Relaxed crystal structures

Ni3SnTe4 (P63/mmc), relaxed in r2SCAN+rVV10:
{"group": "P6_3/mmc", "cell": {"a": 3.866, "c": 26.437}, "sites": [["Ni", "2a", 0, 0, 0], ["Ni", "4e", 0, 0, 0.1995], ["Sn", "2c", "1/3", "2/3", 0.25], ["Te", "4f", "1/3", "2/3", 0.0483], ["Te", "4f", "1/3", "2/3", 0.654]]}

Ni3SnTe4 (P-3m1), relaxed in r2SCAN+rVV10:
{"group": "P-3m1", "cell": {"a": 4.015, "c": 12.278}, "sites": [["Ni", "1a", 0, 0, 0], ["Ni", "2c", 0, 0, 0.2159], ["Sn", "1b", 0, 0, 0.5], ["Te", "2d", "1/3", "2/3", 0.1074], ["Te", "2d", "1/3", "2/3", 0.6713]]}

Ni3SnTe4 (C2/m), relaxed in r2SCAN+rVV10:
{"group": "C2/m", "cell": {"a": 12.216, "b": 3.918, "c": 14.325, "beta": 100.04}, "sites": [["Ni", "2a", 0, 0, 0], ["Ni", "2c", 0, 0, 0.5], ["Ni", "4i", 0.4019, 0, 0.1979], ["Ni", "4i", 0.6131, 0, 0.2918], ["Sn", "4i", 0.9753, 0, 0.3158], ["Te", "4i", 0.5693, 0, 0.1136], ["Te", "4i", 0.1651, 0, 0.9114], ["Te", "4i", 0.3722, 0, 0.5221], ["Te", "4i", 0.7545, 0, 0.7051]]}

Ni3SnTe4 (R-3m), relaxed in r2SCAN+rVV10:
{"group": "R-3m", "cell": {"a": 3.867, "c": 39.435}, "sites": [["Ni", "3a", 0, 0, 0], ["Ni", "6c", 0, 0, 0.1302], ["Sn", "3b", 0, 0, 0.5], ["Te", "6c", 0, 0, 0.366], ["Te", "6c", 0, 0, 0.2332]]}

Ni3SnTe4 (P-3m1), relaxed in r2SCAN+rVV10:
{"group": "P-3m1", "cell": {"a": 3.869, "c": 26.21}, "sites": [["Ni", "1a", 0, 0, 0], ["Ni", "2c", 0, 0, 0.0993], ["Ni", "2c", 0, 0, 0.2993], ["Ni", "1b", 0, 0, 0.5], ["Sn", "2d", "1/3", "2/3", 0.0493], ["Te", "2d", "1/3", "2/3", 0.8548], ["Te", "2d", "1/3", "2/3", 0.2503], ["Te", "2d", "1/3", "2/3", 0.6517], ["Te", "2d", "1/3", "2/3", 0.4507]]}

Ni3SnTe4 (R3m), relaxed in r2SCAN+rVV10:
{"group": "R3m", "cell": {"a": 3.863, "c": 40.123}, "sites": [["Ni", "3a", 0, 0, 0], ["Ni", "3a", 0, 0, 0.1313], ["Ni", "3a", 0, 0, 0.1975], ["Sn", "3a", 0, 0, 0.8313], ["Te", "3a", 0, 0, 0.6983], ["Te", "3a", 0, 0, 0.4347], ["Te", "3a", 0, 0, 0.5612], ["Te", "3a", 0, 0, 0.3014]]}

Ni3SnTe4 (P63/mmc), relaxed in r2SCAN+rVV10:
{"group": "P6_3/mmc", "cell": {"a": 7.814, "c": 25.882}, "sites": [["Ni", "6g", 0.5, 0, 0], ["Ni", "4e", 0, 0, 0.1953], ["Ni", "12k", 0.4988, -0.0024, 0.199], ["Ni", "2c", "1/3", "2/3", 0.25], ["Sn", "6h", 0.1541, 0.3082, 0.25], ["Sn", "2d", "2/3", "1/3", 0.25], ["Te", "12k", 0.1678, 0.3356, 0.0473], ["Te", "4f", "2/3", "1/3", 0.0489], ["Te", "12k", 0.8316, 0.6632, 0.1528], ["Te", "4f", "1/3", "2/3", 0.1476]]}

Ni3SnTe4 (P-3m1), relaxed in r2SCAN+rVV10:
{"group": "P-3m1", "cell": {"a": 3.862, "c": 132.443}, "sites": [["Ni", "2c", 0, 0, 0.0199], ["Ni", "2c", 0, 0, 0.0596], ["Ni", "2c", 0, 0, 0.0993], ["Ni", "2c", 0, 0, 0.139], ["Ni", "2c", 0, 0, 0.1788], ["Ni", "2c", 0, 0, 0.2185], ["Ni", "2c", 0, 0, 0.2386], ["Ni", "2c", 0, 0, 0.2788], ["Ni", "2c", 0, 0, 0.299], ["Ni", "2c", 0, 0, 0.3392], ["Ni", "2c", 0, 0, 0.3593], ["Ni", "2c", 0, 0, 0.3995], ["Ni", "2c", 0, 0, 0.4196], ["Ni", "2c", 0, 0, 0.4598], ["Ni", "2c", 0, 0, 0.4799], ["Sn", "2d", "2/3", "1/3", 0.2286], ["Sn", "2d", "1/3", "2/3", 0.2889], ["Sn", "2d", "2/3", "1/3", 0.3492], ["Sn", "2d", "1/3", "2/3", 0.4095], ["Sn", "2d", "2/3", "1/3", 0.4698], ["Te", "2d", "1/3", "2/3", 0.0101], ["Te", "2d", "1/3", "2/3", 0.0498], ["Te", "2d", "1/3", "2/3", 0.0895], ["Te", "2d", "1/3", "2/3", 0.1291], ["Te", "2d", "1/3", "2/3", 0.1691], ["Te", "2d", "2/3", "1/3", 0.0296], ["Te", "2d", "2/3", "1/3", 0.0694], ["Te", "2d", "2/3", "1/3", 0.109], ["Te", "2d", "2/3", "1/3", 0.1487], ["Te", "2d", "2/3", "1/3", 0.1885], ["Te", "2d", "1/3", "2/3", 0.2094], ["Te", "2d", "1/3", "2/3", 0.2478], ["Te", "2d", "2/3", "1/3", 0.2697], ["Te", "2d", "2/3", "1/3", 0.3081], ["Te", "2d", "1/3", "2/3", 0.33], ["Te", "2d", "1/3", "2/3", 0.3684], ["Te", "2d", "2/3", "1/3", 0.3903], ["Te", "2d", "2/3", "1/3", 0.4287], ["Te", "2d", "1/3", "2/3", 0.4507], ["Te", "2d", "1/3", "2/3", 0.489]]}

Ni3Te5 (P63/mmc), relaxed in r2SCAN+rVV10:
{"group": "P6_3/mmc", "cell": {"a": 3.882, "c": 26.434}, "sites": [["Ni", "2a", 0, 0, 0], ["Ni", "4e", 0, 0, 0.1983], ["Te", "2c", "1/3", "2/3", 0.25], ["Te", "4f", "1/3", "2/3", 0.0485], ["Te", "4f", "1/3", "2/3", 0.6508]]}

Ni3Te5 (C2/m), relaxed in r2SCAN+rVV10:
{"group": "C2/m", "cell": {"a": 12.435, "b": 3.888, "c": 14.406, "beta": 99.83}, "sites": [["Ni", "2a", 0, 0, 0], ["Ni", "2c", 0, 0, 0.5], ["Ni", "4i", 0.4, 0, 0.1993], ["Ni", "4i", 0.6107, 0, 0.295], ["Te", "4i", 0.9751, 0, 0.3162], ["Te", "4i", 0.5706, 0, 0.1114], ["Te", "4i", 0.1655, 0, 0.9113], ["Te", "4i", 0.3679, 0, 0.5169], ["Te", "4i", 0.7566, 0, 0.7048]]}
